Relaxed surfaces of ZnTe (F-43m)

Miller indices refer to the conventional cell with roughly a = 6.1 Å. A slab's termination, or an adsorbate's site, needn't be the most stable one. Unless it was free, the lattice is the bulk crystal's, which may come from another functional.

A (110) slab (10 Te and 10 Zn atoms), relaxed in r2SCAN+rVV10 with the first 4 atoms held:
20
Lattice="4.2723 0 0 0 6.0419 0 0 0 33.4852" pbc="T T F"
Zn 0 0 15.675
Te 2.136 1.51 15.675
Zn 2.136 3.021 17.811
Te 0 4.531 17.811
Te 2.136 1.649 6.82
Zn 0 0.437 7.575
Zn 2.136 2.966 9.085
Te 0 4.509 9.23
Te 2.136 1.52 11.322
Zn 0 6.027 11.386
Zn 2.136 2.999 13.499
Te 0 4.528 13.53
Te 2.136 1.507 19.955
Zn 0 6.02 19.986
Zn 2.136 3.006 22.099
Te 0 4.541 22.163
Te 2.136 1.488 24.255
Zn 0 5.987 24.4
Zn 2.136 3.458 25.91
Te 0 4.67 26.665
